Relaxed structures: Fm-3m Ag(100) on Pnma Mg2SiO4(101)

8 cells of Ag(100) on 1 of Mg2SiO4(101), with [011] along [010]; the film is strained by +2.9% and −3.3% in the plane and +0.3% along its normal. The learned potential PET-MAD placed the film on the substrate, for up to three pairs of terminations. DFT then relaxed up to 6 Å on each side of the interface, with the rest of the substrate held and the rest of the film rigid, and the same atoms of each slab alone.

The interface (Ag48Mg40O80Si20), relaxed in r2SCAN+rVV10:
188
Lattice="5.9408 0 0 0 11.1709 0 0 0 48" pbc="T T F"
Mg 2.534 1.664 7.479
O 3.185 3.461 7.536
Mg 3.251 6.967 7.46
O 0.024 3.227 7.609
O 4.549 8.262 7.655
O 1.623 7.895 8.059
O 4.216 1.319 8.431
Si 4.574 2.934 8.35
Mg 1.467 4.225 8.445
O 1.429 0.592 8.572
Mg 1.494 9.774 8.651
O 2.752 5.825 8.944
O 0.207 5.769 9.032
Si 4.504 8.799 9.145
Si 1.417 6.791 9.266
O 3.22 9.748 9.541
O 5.766 9.727 9.596
O 4.5 3.529 9.913
Si 1.438 1.347 10.011
O 1.53 2.997 9.98
Mg 4.413 0.203 10.148
Mg 4.482 5.638 10.155
O 4.452 7.685 10.381
O 1.478 7.472 10.745
O 0.123 1.092 10.932
O 2.729 1.023 10.965
Mg 3.014 3.098 11.357
Mg 5.939 3.15 11.365
Mg 2.986 8.727 11.398
Mg 5.919 8.719 11.424
O 3.169 5.181 11.862
O 5.756 5.186 11.889
O 4.45 10.006 12.02
O 1.484 9.77 12.366
Mg 1.492 6.163 12.517
Mg 1.485 0.614 12.618
O 1.485 2.756 12.785
O 4.456 3.189 12.819
Si 4.456 4.847 12.822
O 0.187 7.77 13.28
O 2.784 7.77 13.28
Si 4.456 10.727 13.451
Si 1.485 8.71 13.629
O 3.157 0.497 13.801
O 5.754 0.497 13.801
Si 1.485 3.419 14.258
O 1.485 5.077 14.261
O 4.456 5.51 14.296
Mg 4.456 2.102 14.537
Mg 4.456 7.653 14.463
O 4.456 9.668 14.727
O 1.485 9.418 15.082
O 0.187 3.086 15.204
O 2.784 3.086 15.204
Mg 0 5.139 15.686
Mg 2.97 5.139 15.686
Mg 0 10.724 15.686
Mg 2.97 10.724 15.686
O 3.157 7.191 16.168
O 5.754 7.191 16.168
O 4.456 0.859 16.291
O 1.485 0.609 16.645
Mg 1.485 8.175 16.835
Mg 1.485 2.624 16.909
O 1.485 4.767 17.077
O 4.456 5.2 17.111
Si 4.456 6.858 17.114
O 0.187 9.781 17.572
O 2.784 9.781 17.572
Si 4.456 1.567 17.743
Si 1.485 10.721 17.921
O 3.157 2.507 18.093
O 5.754 2.507 18.093
Si 1.485 5.43 18.55
O 1.485 7.088 18.553
O 4.456 7.521 18.587
Mg 4.456 4.113 18.829
Mg 4.456 9.664 18.755
O 4.456 0.508 19.019
O 1.485 0.258 19.373
O 0.187 5.097 19.496
O 2.784 5.097 19.496
Mg 0 1.564 19.978
Mg 2.97 1.564 19.978
Mg 0 7.149 19.978
Mg 2.97 7.149 19.978
O 3.157 9.202 20.46
O 5.754 9.202 20.46
O 4.456 2.87 20.582
O 1.485 2.62 20.937
Mg 1.485 10.186 21.127
Mg 1.485 4.635 21.201
O 1.485 6.778 21.368
O 4.456 7.211 21.403
Si 4.456 8.869 21.406
O 0.187 0.621 21.863
O 2.784 0.621 21.863
Si 4.456 3.578 22.035
Si 1.485 1.561 22.213
O 3.157 4.518 22.384
O 5.754 4.518 22.384
Si 1.485 7.441 22.842
O 1.485 9.099 22.845
O 4.454 9.521 22.88
Mg 4.456 0.5 23.019
Mg 4.46 6.13 23.141
O 4.456 2.523 23.31
O 1.481 2.279 23.655
O 0.196 7.106 23.804
O 2.78 7.106 23.787
Mg 2.96 3.59 24.246
Mg 0.009 3.579 24.27
Mg 0.006 9.167 24.293
Mg 2.951 9.162 24.278
O 3.136 0.05 24.699
O 5.737 0.046 24.709
O 4.46 4.85 24.94
O 1.476 4.615 25.288
Mg 1.488 0.959 25.42
Mg 1.51 6.652 25.519
O 1.48 8.76 25.739
O 4.426 9.278 25.685
Si 4.426 10.932 25.655
O 2.806 2.591 26.082
O 0.258 2.543 26.153
Si 4.41 5.541 26.421
Si 1.534 3.507 26.517
O 3.179 6.543 26.649
O 5.73 6.526 26.755
O 4.46 0.531 27.071
Mg 4.461 2.522 27.061
O 1.486 11.03 27.142
Mg 4.377 8.133 27.268
Si 1.506 9.393 27.255
O 4.614 4.41 27.604
O 1.579 4.078 28.007
O 0.056 9.137 28.073
O 2.744 8.866 28.166
Mg 5.844 11.136 28.241
Mg 0.275 5.423 28.314
Ag 2.01 1.081 30.321
Ag 2.067 3.857 30.27
Ag 2.248 9.473 30.299
Ag 4.955 3.876 30.393
Ag 2.096 6.685 30.358
Ag 5.17 9.445 30.414
Ag 4.987 1.121 30.505
Ag 5.065 6.671 30.508
Ag 0.587 2.505 32.398
Ag 3.474 2.5 32.403
Ag 0.622 5.262 32.376
Ag 3.512 5.273 32.408
Ag 0.674 8.086 32.419
Ag 3.582 8.085 32.42
Ag 0.647 10.857 32.386
Ag 3.547 10.852 32.403
Ag 2.065 1.093 34.45
Ag 5.039 1.097 34.413
Ag 5.034 3.889 34.429
Ag 5.063 6.674 34.422
Ag 5.068 9.477 34.44
Ag 2.056 3.892 34.474
Ag 2.083 6.677 34.456
Ag 2.091 9.474 34.478
Ag 0.592 2.492 36.486
Ag 3.562 2.492 36.486
Ag 0.592 5.285 36.486
Ag 3.562 5.285 36.486
Ag 0.592 8.077 36.486
Ag 3.562 8.077 36.486
Ag 0.592 10.87 36.486
Ag 3.562 10.87 36.486
Ag 2.075 1.09 38.537
Ag 5.045 1.09 38.537
Ag 2.075 3.883 38.537
Ag 5.045 3.883 38.537
Ag 2.075 6.675 38.537
Ag 5.045 6.675 38.537
Ag 2.075 9.468 38.537
Ag 5.045 9.468 38.537
Ag 0.587 2.488 40.549
Ag 3.558 2.488 40.549
Ag 0.587 5.281 40.549
Ag 3.558 5.281 40.549
Ag 0.587 8.074 40.549
Ag 3.558 8.074 40.549
Ag 0.587 10.867 40.549
Ag 3.558 10.867 40.549

The strained slab of Fm-3m Ag(100) alone (Ag48), relaxed in r2SCAN+rVV10:
48
Lattice="5.9408 0 0 0 11.1709 0 0 0 24" pbc="T T F"
Ag 2.036 1.121 6.913
Ag 5.006 1.121 6.913
Ag 2.036 3.913 6.913
Ag 5.006 3.913 6.913
Ag 2.036 6.706 6.913
Ag 5.006 6.706 6.913
Ag 2.036 9.499 6.913
Ag 5.006 9.499 6.913
Ag 0.553 2.515 8.925
Ag 3.523 2.515 8.925
Ag 0.553 5.308 8.925
Ag 3.523 5.308 8.925
Ag 0.553 8.101 8.925
Ag 3.523 8.101 8.925
Ag 0.553 10.894 8.925
Ag 3.523 10.894 8.925
Ag 2.039 1.119 10.977
Ag 5.009 1.119 10.977
Ag 2.039 3.912 10.977
Ag 5.009 3.912 10.977
Ag 2.039 6.705 10.977
Ag 5.009 6.705 10.977
Ag 2.039 9.498 10.977
Ag 5.009 9.498 10.977
Ag 0.554 2.517 13.023
Ag 3.525 2.517 13.023
Ag 0.554 5.309 13.023
Ag 3.525 5.309 13.023
Ag 0.554 8.102 13.023
Ag 3.525 8.102 13.023
Ag 0.554 10.895 13.023
Ag 3.525 10.895 13.023
Ag 2.037 1.115 15.075
Ag 5.008 1.115 15.075
Ag 2.037 3.907 15.075
Ag 5.008 3.907 15.075
Ag 2.037 6.7 15.075
Ag 5.008 6.7 15.075
Ag 2.037 9.493 15.075
Ag 5.008 9.493 15.075
Ag 0.55 2.513 17.087
Ag 3.52 2.513 17.087
Ag 0.55 5.306 17.087
Ag 3.52 5.306 17.087
Ag 0.55 8.098 17.087
Ag 3.52 8.098 17.087
Ag 0.55 10.891 17.087
Ag 3.52 10.891 17.087
